Relaxed crystal structures

Li4As2O7 (P-1), relaxed in HSE06:
{"group": "P-1", "cell": {"a": 5.291, "b": 7.888, "c": 8.16, "alpha": 63.5, "beta": 89.47, "gamma": 89.3}, "sites": [["Li", "2i", 0.1836, 0.3659, 0.0192], ["Li", "2i", 0.1905, 0.5251, 0.597], ["Li", "2i", 0.3109, 0.2362, 0.4552], ["Li", "2i", 0.3138, 0.8192, 0.7474], ["As", "2i", 0.1835, 0.9436, 0.3249], ["As", "2i", 0.3177, 0.6495, 0.1772], ["O", "2i", 0.127, 0.052, 0.6512], ["O", "2i", 0.1788, 0.4935, 0.3708], ["O", "2i", 0.1907, 0.6379, 0.9955], ["O", "2i", 0.246, 0.8777, 0.1492], ["O", "2i", 0.3118, 0.1585, 0.2497], ["O", "2i", 0.3239, 0.7796, 0.5129], ["O", "2i", 0.3718, 0.3802, 0.8138]]}
